Relaxed surfaces of Fe2SSe3 (P21)

Miller indices refer to the conventional cell with roughly a = 5.7 Å, b = 5.7 Å, c = 5.7 Å, beta = 90.2°. A slab's termination, or an adsorbate's site, needn't be the most stable one. Unless it was free, the lattice is the bulk crystal's, which may come from another functional.

A (001) slab (8 Fe, 4 S and 12 Se atoms), relaxed in r2SCAN+rVV10:
24
Lattice="5.6604 0 0 0 5.662 0 0 0 24.0684" pbc="T T F"
Se 0.75 4.9 7.028
S 2.107 2.063 7.229
Fe 2.771 0.096 7.886
Fe 0.123 2.848 7.862
Se 4.976 0.703 8.388
Se 3.541 3.536 8.364
Se 0.725 3.52 9.931
Se 2.17 0.677 9.985
Fe 5.642 5.633 10.611
Fe 2.867 2.855 10.677
Se 5.003 2.12 11.333
S 3.546 4.976 11.302
Se 0.747 4.951 12.735
S 2.205 2.145 12.767
Fe 2.884 0.024 13.392
Fe 0.109 2.802 13.457
Se 5.025 0.689 14.138
Se 3.58 3.508 14.084
Se 2.209 0.705 15.704
Se 0.775 3.534 15.681
Fe 5.627 0.017 16.207
Fe 2.979 2.927 16.182
S 3.644 4.894 16.84
Se 5.001 2.069 17.04

A (001) slab (8 Fe, 4 S and 12 Se atoms), relaxed in r2SCAN+rVV10:
24
Lattice="5.6604 0 0 0 5.662 0 0 0 24.0182" pbc="T T F"
Se 0.712 3.568 7.017
Se 2.15 0.741 7.114
Fe 0.012 5.597 7.851
Fe 2.787 2.806 7.965
Se 4.984 2.111 8.405
S 3.537 4.966 8.39
S 2.194 2.144 9.93
Se 0.755 4.951 9.88
Fe 2.883 0.036 10.534
Fe 0.109 2.808 10.566
Se 5.031 0.686 11.285
Se 3.576 3.514 11.265
Se 0.765 3.517 12.733
Se 2.219 0.683 12.753
Fe 2.912 2.867 13.484
Fe 0.026 5.639 13.452
Se 5.04 2.12 14.138
S 3.601 4.975 14.088
S 2.258 2.135 15.628
Se 0.812 4.942 15.613
Fe 3.008 5.637 16.053
Fe 0.123 2.766 16.168
Se 3.645 3.572 16.905
Se 5.084 0.737 17.001

A (010) slab (8 Fe, 4 S and 12 Se atoms), relaxed in r2SCAN+rVV10 with the first 12 atoms held:
24
Lattice="5.6604 0 0 -0.045 5.6646 0 0 0 24.0228" pbc="T T F"
S 3.498 0.74 9.929
Se 0.66 4.964 9.901
Fe 5.598 1.408 10.583
Fe 2.798 4.307 10.634
Se 2.13 2.082 11.285
Se 4.942 3.558 11.291
Se 4.955 0.7 12.732
S 2.117 4.924 12.76
Fe 0.018 4.257 13.414
Fe 2.817 1.357 13.465
Se 0.673 2.107 14.122
Se 3.486 3.583 14.116
Se 4.902 0.676 7.034
S 2.052 4.983 7.208
Fe 0.076 4.313 7.831
Fe 2.875 1.291 7.94
Se 0.697 2.113 8.373
Se 3.522 3.566 8.365
Se 0.668 4.97 15.638
S 3.517 0.74 15.65
Fe 5.633 1.464 16.168
Fe 2.848 4.271 16.162
Se 2.069 2.124 16.944
Se 4.873 3.561 17.006

A (011) slab (12 Fe, 6 S and 18 Se atoms), relaxed in r2SCAN+rVV10 with the first 16 atoms held:
36
Lattice="5.6604 0 0 -0.045 8.0091 0 0 0 26.1357" pbc="T T F"
Se 5 1.993 11.086
Fe 2.862 2.976 11.14
Se 0.718 3.971 11.075
Fe 2.843 7.064 11.057
S 2.207 0.994 12.124
Se 4.987 6.998 12.051
Fe 0.107 0.985 13.059
S 3.543 4.043 13.08
Fe -0.018 4.977 13.071
Se 2.175 5.95 13.091
Se 3.576 1.004 14.032
Se 0.75 3.004 14.078
Fe 2.888 3.058 15.061
Se 5 5.996 15.09
Fe 2.862 6.979 15.144
Se 0.718 7.973 15.079
Se 4.91 6.038 7.004
Se 0.712 7.99 6.979
Fe 2.817 6.988 7.405
Se 5.147 2.966 7.92
S 2.091 5.153 8.143
Fe 0.015 1.047 9.044
Fe 0.043 4.927 8.996
S 3.551 0.075 9.099
Se 2.231 1.983 9.113
Se 3.511 4.971 10.004
Se 0.691 7.021 10.06
S 2.218 4.923 16.035
Se 5.011 3.04 16.125
S 3.551 0.062 16.97
Fe 0.003 0.931 17.025
Fe 0.3 5.075 16.95
Se 2.105 1.954 17.126
Fe 2.584 6.251 17.575
Se 0.617 7.087 18.282
Se 4.321 5.376 18.616

A (100) slab (8 Fe, 4 S and 12 Se atoms), relaxed in r2SCAN+rVV10 with the first 12 atoms held:
24
Lattice="5.662 0 0 0 5.6648 0 0 0 24.0138" pbc="T T F"
S 2.152 0.802 9.926
Se 0.678 3.645 9.916
Fe 0.026 1.425 10.602
Fe 2.857 4.375 10.597
Se 3.509 2.155 11.284
S 4.983 4.997 11.274
Se 0.683 2.191 12.74
Se 2.124 5.049 12.73
Fe 5.638 4.347 13.379
Fe 2.807 1.498 13.481
Se 4.955 0.796 14.13
Se 3.514 3.653 14.12
Se 0.683 2.211 7.043
Se 2.086 5.065 7.047
Fe 2.737 1.406 7.946
Fe 0.024 4.252 7.851
Se 4.946 0.739 8.408
Se 3.508 3.59 8.392
S 2.142 0.825 15.668
Se 0.688 3.658 15.684
Fe 5.641 1.413 16.184
Fe 2.913 4.374 16.174
S 4.932 5.113 16.848
Se 3.534 2.256 16.959

A (102) slab (20 Fe, 10 S and 30 Se atoms), relaxed in r2SCAN+rVV10:
60
Lattice="5.662 0 0 0 12.6187 0 0 0 26.7413" pbc="T T F"
Se 4.553 2.035 7.813
Se 3.2 5.329 7.93
Se 3.692 8.581 7.906
S 5.203 11.57 7.884
S 1.718 1.157 8.354
Fe 2.631 3.236 8.366
Fe 0.062 9.546 8.395
Se 0.405 4.085 8.516
Fe 3.371 12.519 8.459
Se 0.786 7.323 8.604
Se 2.275 10.434 8.627
Fe 5.566 0.566 9.479
Fe 2.946 6.946 9.55
S 5.051 6.625 10.413
Se 3.469 3.457 10.485
Se 5.011 9.755 10.528
Se 3.552 0.218 10.637
Fe 5.624 4.422 10.756
Fe 2.858 10.612 10.9
Se 2.131 5.336 11.122
Se 0.639 2.172 11.167
S 2.198 8.467 11.194
Se 0.73 11.627 11.156
Fe 0.07 8.129 12.032
Fe 2.819 1.884 12.143
S 4.975 1.559 13.023
Se 4.958 4.685 13.006
Se 3.547 7.835 12.99
Se 3.543 11.008 13.107
Fe 2.824 5.573 13.36
Fe 5.655 11.998 13.381
Se 0.712 6.563 13.635
Se 2.127 0.268 13.735
S 2.144 3.393 13.718
Se 0.716 9.736 13.751
Fe 5.65 3.069 14.598
Fe 2.901 9.442 14.71
S 5.029 9.104 15.547
Se 3.47 2.781 15.575
Se 3.561 5.944 15.586
Se 4.962 12.236 15.619
Fe 0.027 6.96 15.841
Fe 2.793 0.531 15.985
Se 0.721 4.735 16.104
Se 2.18 7.817 16.213
Se 0.638 1.496 16.256
S 2.22 10.946 16.329
Fe 0.115 10.625 17.191
Fe 2.735 4.387 17.262
Se 5.106 7.137 18.115
Se 3.617 10.249 18.137
Se 3.236 0.868 18.225
Fe 0.54 5.052 18.282
Fe 2.893 8.025 18.346
Fe 5.462 1.717 18.376
S 4.549 3.796 18.387
Se 0.861 8.99 18.835
Se 0.369 12.243 18.811
Se 1.722 2.918 18.928
S 2.372 6.001 18.857

A (101) slab (12 Fe, 6 S and 18 Se atoms), relaxed in r2SCAN+rVV10 with the first 12 atoms held:
36
Lattice="5.662 0 0 0 7.9762 0 0 0 25.2527" pbc="T T F"
Fe 2.857 1.044 11.141
Se 4.955 3.992 11.09
Fe 2.807 4.947 11.131
Se 0.683 5.962 11.101
S 4.983 1.003 12.059
S 2.152 2.995 12.153
Se 2.124 0.005 13.122
Fe 0.026 2.953 13.071
Se 3.514 6.012 13.111
Fe 5.638 7.027 13.08
Se 3.509 2.984 14.069
Se 0.678 5.005 14.163
Se 0.802 1.787 7.125
Se 4.318 7.803 7.094
S 1.46 6.611 7.276
S 5.054 4.802 7.921
Fe 3.277 5.9 8.175
Fe 2.267 0.276 8.33
Fe 5.609 6.875 8.918
Fe 0.013 3.013 8.993
Se 3.565 2.088 9.132
Se 2.15 4.064 9.105
Se 0.73 0.989 10.023
Se 3.535 6.949 10.127
Se 4.976 0.008 15.079
Se 0.694 1.991 15.133
Fe 2.824 0.937 15.19
Fe 2.844 5.082 15.195
S 2.124 6.989 16.045
S 4.976 5.021 16.116
Fe 0.19 6.946 16.91
Fe 5.63 2.994 17.025
Se 3.484 2.077 17.191
Se 2.07 4.014 17.224
Se 0.6 1.019 18.251
Se 4.514 7.415 18.658

A (012) slab (20 Fe, 10 S and 30 Se atoms), relaxed in r2SCAN+rVV10 with the first 26 atoms held:
60
Lattice="5.6604 0 0 -0.045 12.6617 0 0 0 28.3429" pbc="T T F"
S 2.207 4.123 11.54
S 3.543 7.318 11.483
Se 5.032 2.198 12.105
Se 0.718 11.679 12.136
Fe 0.107 4.41 12.43
Fe 2.862 10.756 12.513
Se 0.75 6.648 12.758
Se 5 9.806 12.772
Se 3.576 4.736 13.347
Se 2.22 1.533 13.422
Fe 0.027 0.603 13.711
Fe 2.888 7.01 13.674
S 3.543 12.381 14.016
S 2.207 9.187 14.073
Se 5.032 7.262 14.638
Se 0.763 4.081 14.669
Fe 2.907 3.158 15.046
Fe 0.107 9.474 14.963
Se 5.045 2.208 15.305
Se 0.75 11.712 15.291
Se 3.576 9.8 15.88
Se 2.22 6.596 15.955
Fe 0.027 5.667 16.244
Fe 2.888 12.073 16.207
S 3.588 4.783 16.549
S 2.252 1.589 16.606
Se 0.737 1.556 7.036
Se 4.9 12.334 7.613
Fe 2.86 0.706 7.693
Se 2.147 4.149 8.402
Fe 0.025 3.075 8.696
S 3.552 2.291 8.945
S 2.088 11.869 8.982
Se 0.723 6.678 9.537
Se 5.16 9.721 9.477
Fe 0.038 11.924 9.858
Fe 2.799 5.603 10.101
Se 0.738 1.583 10.224
Se 5.006 4.779 10.176
Se 3.507 12.287 10.806
Se 2.241 9.145 10.91
Fe 2.887 1.954 11.15
Fe 0.011 8.254 11.157
Se 0.77 9.155 17.199
Se 4.996 12.334 17.19
Fe 0.133 1.876 17.43
Fe 2.933 8.237 17.583
Se 5.085 7.262 17.826
Se 0.821 4.068 17.91
Se 3.672 2.286 18.436
Se 2.096 11.676 18.498
Fe 3.056 4.518 18.609
Fe 0.008 10.675 18.74
S 3.569 9.835 18.971
S 2.306 6.545 19.102
Se 5.111 4.86 19.804
Fe 0.381 7.005 19.869
Fe 2.661 8.31 20.13
Se 0.693 9.33 20.514
Se 4.413 7.812 21.372

A (10-1) slab (12 Fe, 6 S and 18 Se atoms), relaxed in r2SCAN+rVV10:
36
Lattice="5.662 0 0 0 8.0398 0 0 0 26.1534" pbc="T T F"
Se 3.118 2.989 7.119
Se 0.656 4.067 8.031
Fe 2.942 4.946 8.232
S 4.887 5.913 8.168
Fe 2.849 1.156 8.341
Se 5.072 1.014 8.899
Se 2.098 7.048 9.017
Fe 5.622 6.999 9.992
Fe 0.092 2.939 10.114
S 2.194 2.036 10.166
Se 3.56 3.951 10.161
Se 3.523 7.053 11.042
Se 0.713 5.016 11.092
Se 0.689 0.042 12.049
Fe 2.875 1.036 12.053
S 5.013 1.941 12.067
Fe 2.837 5.069 12.119
Se 2.156 3.025 13.095
Se 4.987 5.009 13.059
Fe 0.006 2.965 14.035
S 2.182 6.093 14.087
Fe 0.044 6.998 14.101
Se 3.52 7.992 14.104
Se 0.692 0.981 15.111
Se 3.544 3.017 15.061
Se 0.729 4.082 15.992
Fe 2.923 5.095 16.039
S 5.025 5.998 15.987
Fe 2.791 1.034 16.162
Se 4.929 0.985 17.136
Se 2.241 7.019 17.254
Fe 0.018 6.878 17.812
Fe 0.111 3.088 17.922
S 2.056 2.121 17.985
Se 3.487 3.966 18.123
Se 0.287 5.044 19.035
